Relaxed structures: R-3m Sb(0001) on Fm-3m CaTe(100)

6 cells of Sb(0001) on 5 of CaTe(100), with [1-210] along [011]; the film is strained by +3.9% and −0.1% in the plane and −2.6% along its normal. The learned potential PET-MAD placed the film on the substrate, for up to three pairs of terminations. DFT then relaxed up to 6 Å on each side of the interface, with the rest of the substrate held and the rest of the film rigid, and the same atoms of each slab alone.

The interface (Ca30Sb48Te30), relaxed in r2SCAN+rVV10:
108
Lattice="4.497 0 0 0 22.485 0 0 0 46.08" pbc="T T F"
Te 0.003 -0.001 7.106
Te 0.003 4.496 7.106
Te 0.003 8.993 7.106
Te 0.003 13.49 7.106
Te 0.003 17.987 7.106
Ca 2.253 2.248 7.271
Ca 2.253 6.745 7.271
Ca 2.253 11.242 7.271
Ca 2.253 15.739 7.271
Ca 2.253 20.236 7.271
Ca 0.007 0.003 10.312
Ca 0.007 4.5 10.312
Ca 0.007 8.997 10.312
Ca 0.007 13.494 10.312
Ca 0.007 17.991 10.312
Te 2.251 2.25 10.364
Te 2.251 6.747 10.364
Te 2.251 11.244 10.364
Te 2.251 15.741 10.364
Te 2.251 20.238 10.364
Te 0 0 13.517
Ca 2.248 2.248 13.517
Te 0 4.497 13.517
Ca 2.248 6.746 13.517
Te 0 8.994 13.517
Ca 2.248 11.242 13.517
Te 0 13.491 13.517
Ca 2.248 15.739 13.517
Te 0 17.988 13.517
Ca 2.248 20.236 13.517
Ca 0 0 16.697
Te 2.248 2.248 16.697
Ca 0 4.497 16.697
Te 2.248 6.746 16.697
Ca 0 8.994 16.697
Te 2.248 11.242 16.697
Ca 0 13.491 16.697
Te 2.248 15.739 16.697
Ca 0 17.988 16.697
Te 2.248 20.236 16.697
Te 4.483 13.492 19.843
Ca 2.237 2.246 19.877
Te 4.489 4.501 19.869
Ca 2.246 6.755 19.884
Te 4.493 9.003 19.855
Ca 2.239 11.248 19.878
Ca 2.236 15.733 19.877
Te 4.492 17.979 19.861
Ca 2.247 20.224 19.889
Te 4.49 22.473 19.873
Te 2.193 2.244 23.044
Ca 0.004 4.535 23.008
Ca 4.471 9.033 22.987
Ca 4.475 13.482 22.97
Ca 4.472 17.936 22.996
Ca 0.003 22.449 23.012
Te 2.273 6.79 23.063
Te 2.218 11.27 23.064
Te 2.203 15.703 23.062
Te 2.284 20.185 23.088
Sb 3.261 9.577 26.304
Sb 0.937 13.425 26.264
Sb 3.263 17.268 26.28
Sb 0.897 5.826 26.416
Sb 0.896 21.058 26.396
Sb 3.261 2.209 26.502
Sb 3.205 14.707 27.73
Sb 0.992 10.892 27.754
Sb 0.995 18.487 27.797
Sb 3.17 7.109 27.869
Sb 0.998 3.399 28.015
Sb 3.158 22.182 27.96
Sb 0.958 0.868 30.124
Sb 3.205 4.608 30.118
Sb 0.957 8.35 30.099
Sb 3.212 12.106 30.088
Sb 0.955 15.864 30.094
Sb 3.211 19.615 30.103
Sb 3.208 2.098 31.592
Sb 0.959 5.846 31.592
Sb 3.208 9.593 31.592
Sb 0.959 13.341 31.592
Sb 3.208 17.088 31.592
Sb 0.959 20.836 31.592
Sb 0.959 3.366 33.788
Sb 3.207 7.114 33.788
Sb 0.959 10.861 33.788
Sb 3.207 14.609 33.788
Sb 0.959 18.356 33.788
Sb 3.207 22.104 33.788
Sb 0.961 0.839 35.242
Sb 3.209 4.586 35.242
Sb 0.961 8.334 35.242
Sb 3.209 12.081 35.242
Sb 0.961 15.829 35.242
Sb 3.209 19.576 35.242
Sb 3.212 2.048 37.535
Sb 0.964 5.795 37.535
Sb 3.212 9.543 37.535
Sb 0.964 13.29 37.535
Sb 3.212 17.038 37.535
Sb 0.964 20.785 37.535
Sb 0.963 3.269 38.998
Sb 3.211 7.017 38.998
Sb 0.963 10.764 38.998
Sb 3.211 14.512 38.998
Sb 0.963 18.259 38.998
Sb 3.211 22.007 38.998

The strained slab of R-3m Sb(0001) alone (Sb48), relaxed in r2SCAN+rVV10:
48
Lattice="4.497 0 0 0 22.485 0 0 0 25.92" pbc="T T F"
Sb 3.194 2.177 6.623
Sb 0.946 5.925 6.621
Sb 3.194 9.673 6.623
Sb 0.946 13.421 6.622
Sb 3.194 17.167 6.623
Sb 0.946 20.915 6.622
Sb 0.946 3.412 8.121
Sb 3.194 7.159 8.12
Sb 0.946 10.908 8.121
Sb 3.195 14.653 8.12
Sb 0.946 18.401 8.12
Sb 3.194 22.148 8.121
Sb 0.945 0.86 10.376
Sb 3.193 4.607 10.376
Sb 0.945 8.355 10.376
Sb 3.193 12.102 10.376
Sb 0.945 15.85 10.376
Sb 3.193 19.597 10.376
Sb 3.193 2.089 11.859
Sb 0.945 5.837 11.859
Sb 3.193 9.584 11.859
Sb 0.945 13.332 11.859
Sb 3.193 17.079 11.859
Sb 0.945 20.826 11.859
Sb 0.945 3.357 14.055
Sb 3.193 7.104 14.055
Sb 0.945 10.852 14.055
Sb 3.193 14.599 14.055
Sb 0.945 18.347 14.055
Sb 3.193 22.094 14.055
Sb 0.946 0.829 15.509
Sb 3.195 4.577 15.509
Sb 0.946 8.324 15.509
Sb 3.195 12.072 15.509
Sb 0.946 15.819 15.509
Sb 3.195 19.567 15.509
Sb 3.198 2.038 17.802
Sb 0.949 5.786 17.802
Sb 3.198 9.533 17.802
Sb 0.949 13.281 17.802
Sb 3.198 17.028 17.802
Sb 0.949 20.776 17.802
Sb 0.949 3.26 19.265
Sb 3.197 7.007 19.265
Sb 0.949 10.755 19.265
Sb 3.197 14.502 19.265
Sb 0.949 18.25 19.265
Sb 3.197 21.997 19.265
